Relaxed structures from a DFT study of interstitial F at the ⟨100⟩ edge dislocation in Mo (Im-3m)

They can include metastable forms and reference structures, such as a clean host or a free molecule. Learned potentials proposed many of the starting structures, and made any amorphous part.

The defect in the perfect supercell (FMo252), relaxed in PBEsol with the first 46 atoms held:
253
Lattice="21.9088 0 0 10.9544 19.9182 0 0 0 8.8525" pbc="T T T"
Mo 14.084 2.213 0
Mo 14.084 6.639 0
Mo 12.519 8.853 0
Mo 15.649 8.853 0
Mo 10.954 11.066 0
Mo 14.084 11.066 0
Mo 17.214 11.066 0
Mo 21.909 13.279 0
Mo 25.039 13.279 0
Mo 28.169 13.279 0
Mo 23.474 15.492 0
Mo 26.604 15.492 0
Mo 25.039 17.705 0
Mo 14.084 0 2.213
Mo 14.084 4.426 2.213
Mo 14.084 8.853 2.213
Mo 12.519 11.066 2.213
Mo 15.649 11.066 2.213
Mo 7.825 13.279 2.213
Mo 20.344 13.279 2.213
Mo 23.474 13.279 2.213
Mo 26.604 13.279 2.213
Mo 25.039 15.492 2.213
Mo 14.084 2.213 4.426
Mo 14.084 6.639 4.426
Mo 12.519 8.853 4.426
Mo 15.649 8.853 4.426
Mo 10.954 11.066 4.426
Mo 14.084 11.066 4.426
Mo 17.214 11.066 4.426
Mo 21.909 13.279 4.426
Mo 25.039 13.279 4.426
Mo 28.169 13.279 4.426
Mo 23.474 15.492 4.426
Mo 26.604 15.492 4.426
Mo 25.039 17.705 4.426
Mo 14.084 0 6.639
Mo 14.084 4.426 6.639
Mo 14.084 8.853 6.639
Mo 12.519 11.066 6.639
Mo 15.649 11.066 6.639
Mo 7.825 13.279 6.639
Mo 20.344 13.279 6.639
Mo 23.474 13.279 6.639
Mo 26.604 13.279 6.639
Mo 25.039 15.492 6.639
Mo 7.886 2.211 0.002
Mo 10.971 2.213 0.001
Mo 17.196 2.213 0.001
Mo 20.278 2.207 0.003
Mo 15.646 4.429 -0.001
Mo 7.827 6.647 -0.001
Mo 10.957 6.643 0
Mo 17.212 6.642 -0.001
Mo 4.709 6.687 0.001
Mo 23.461 6.688 0.001
Mo 9.397 8.854 -0.001
Mo 25.039 8.877 0
Mo 7.826 11.068 0
Mo 20.344 11.069 0
Mo 23.473 11.076 0
Mo 26.606 11.076 0
Mo 9.39 13.278 0
Mo 12.52 13.275 -0.001
Mo 18.779 13.277 0
Mo 20.346 15.489 -0.001
Mo 29.732 15.49 0
Mo 12.518 17.686 0
Mo 15.651 17.687 0
Mo 18.79 17.687 0
Mo 21.915 17.701 0
Mo 28.16 17.701 0.001
Mo 14.083 19.86 0.01
Mo 17.249 19.885 0.003
Mo 20.358 19.909 0
Mo 26.6 19.916 -0.001
Mo 29.72 19.909 -0.001
Mo 32.825 19.882 0.003
Mo 1.304 2.124 0.078
Mo 4.941 2.137 0.062
Mo 3.135 4.685 0.085
Mo 3.133 2.191 2.241
Mo 6.303 2.205 2.221
Mo 9.408 2.211 2.217
Mo 12.525 2.213 2.213
Mo 15.646 2.212 2.214
Mo 18.764 2.211 2.22
Mo 21.864 2.202 2.228
Mo 4.712 4.436 2.22
Mo 7.84 4.431 2.212
Mo 10.96 4.428 2.215
Mo 17.209 4.429 2.214
Mo 20.33 4.429 2.213
Mo 23.459 4.429 2.217
Mo 9.395 6.645 2.213
Mo 12.521 6.641 2.212
Mo 15.647 6.641 2.213
Mo 18.775 6.644 2.214
Mo 6.266 6.652 2.215
Mo 21.904 6.651 2.214
Mo 25.039 6.689 2.246
Mo 7.83 8.858 2.214
Mo 10.957 8.854 2.214
Mo 17.211 8.854 2.213
Mo 20.338 8.857 2.213
Mo 23.468 8.869 2.213
Mo 26.609 8.869 2.213
Mo 6.263 11.073 2.216
Mo 9.391 11.066 2.212
Mo 18.778 11.067 2.213
Mo 21.907 11.072 2.215
Mo 25.039 11.074 2.215
Mo 10.954 13.275 2.213
Mo 14.085 13.275 2.212
Mo 17.215 13.275 2.212
Mo 9.387 15.485 2.216
Mo 12.518 15.482 2.213
Mo 15.652 15.482 2.213
Mo 18.782 15.484 2.216
Mo 21.91 15.49 2.213
Mo 28.167 15.49 2.214
Mo 10.948 17.69 2.212
Mo 14.085 17.683 2.208
Mo 17.221 17.691 2.213
Mo 20.352 17.697 2.214
Mo 23.477 17.703 2.213
Mo 26.601 17.703 2.213
Mo 29.725 17.696 2.215
Mo 12.512 19.892 2.22
Mo 15.655 19.895 2.217
Mo 18.799 19.904 2.218
Mo 21.917 19.915 2.215
Mo 28.16 19.914 2.215
Mo 31.276 19.903 2.221
Mo 12.523 -0.001 4.425
Mo 15.646 -0.001 4.425
Mo 1.55 2.203 4.395
Mo 4.709 2.204 4.389
Mo 7.836 2.212 4.434
Mo 10.962 2.213 4.427
Mo 17.204 2.213 4.427
Mo 20.33 2.211 4.438
Mo 6.27 4.433 4.417
Mo 9.398 4.429 4.425
Mo 12.522 4.427 4.426
Mo 15.647 4.427 4.425
Mo 18.771 4.43 4.426
Mo 21.9 4.433 4.418
Mo 3.131 4.454 4.412
Mo 7.833 6.645 4.425
Mo 10.959 6.641 4.426
Mo 17.21 6.642 4.426
Mo 20.338 6.644 4.426
Mo 4.698 6.655 4.425
Mo 23.471 6.654 4.423
Mo 6.264 8.861 4.425
Mo 9.393 8.855 4.426
Mo 18.776 8.855 4.426
Mo 21.905 8.86 4.426
Mo 25.039 8.873 4.432
Mo 7.826 11.068 4.426
Mo 20.343 11.068 4.426
Mo 23.473 11.074 4.425
Mo 26.606 11.074 4.426
Mo 9.391 13.277 4.426
Mo 12.519 13.275 4.426
Mo 15.65 13.274 4.426
Mo 18.779 13.276 4.426
Mo 10.951 15.483 4.426
Mo 14.084 15.481 4.424
Mo 17.217 15.484 4.426
Mo 20.347 15.488 4.426
Mo 29.731 15.487 4.426
Mo 12.515 17.687 4.426
Mo 15.655 17.687 4.426
Mo 18.786 17.698 4.427
Mo 21.913 17.701 4.427
Mo 28.165 17.701 4.427
Mo 31.291 17.696 4.429
Mo 10.945 19.904 4.425
Mo 14.083 19.868 4.387
Mo 17.224 19.907 4.424
Mo 20.355 19.912 4.426
Mo 29.722 19.91 4.427
Mo 3.137 2.12 6.388
Mo 6.278 2.212 6.627
Mo 9.402 2.211 6.633
Mo 12.523 2.212 6.636
Mo 15.647 2.213 6.637
Mo 18.769 2.213 6.634
Mo 21.893 2.209 6.623
Mo 7.84 4.428 6.643
Mo 10.961 4.429 6.64
Mo 17.208 4.427 6.64
Mo 20.33 4.428 6.644
Mo 4.725 4.463 6.604
Mo 23.447 4.464 6.606
Mo 9.395 6.643 6.638
Mo 12.521 6.641 6.638
Mo 15.648 6.641 6.638
Mo 18.775 6.644 6.638
Mo 21.902 6.65 6.63
Mo 6.267 6.651 6.633
Mo 25.039 6.664 6.622
Mo 7.83 8.857 6.639
Mo 10.956 8.854 6.638
Mo 17.212 8.854 6.639
Mo 20.339 8.857 6.639
Mo 23.469 8.867 6.637
Mo 26.609 8.866 6.638
Mo 6.262 11.072 6.636
Mo 9.391 11.067 6.64
Mo 18.778 11.067 6.64
Mo 21.907 11.072 6.636
Mo 25.039 11.073 6.639
Mo 10.954 13.275 6.639
Mo 14.084 13.274 6.638
Mo 17.215 13.276 6.638
Mo 9.388 15.485 6.636
Mo 12.518 15.483 6.639
Mo 15.651 15.483 6.639
Mo 18.78 15.485 6.637
Mo 21.91 15.489 6.64
Mo 28.167 15.49 6.64
Mo 10.95 17.695 6.641
Mo 14.086 17.692 6.628
Mo 17.219 17.697 6.639
Mo 20.349 17.699 6.638
Mo 23.476 17.703 6.638
Mo 26.601 17.703 6.638
Mo 29.727 17.698 6.639
Mo 12.504 19.897 6.637
Mo 15.661 19.897 6.637
Mo 18.791 19.909 6.642
Mo 21.914 19.916 6.639
Mo 28.163 19.915 6.639
Mo 31.285 19.909 6.641
F 3.114 2.764 8.305
Mo 6.277 4.445 8.849
Mo 21.896 4.445 8.848
Mo 21.898 8.868 8.849
Mo 14.084 15.481 8.849
Mo 9.401 4.43 8.85
Mo 12.523 4.428 8.851
Mo 18.769 4.43 8.851
Mo 20.342 6.645 8.851
Mo 6.273 8.871 8.85
Mo 18.774 8.854 8.851
Mo 15.649 13.274 8.852
Mo 10.952 15.483 8.851
Mo 17.217 15.485 8.851
Mo 31.286 17.685 8.851
Mo 23.479 19.916 8.852
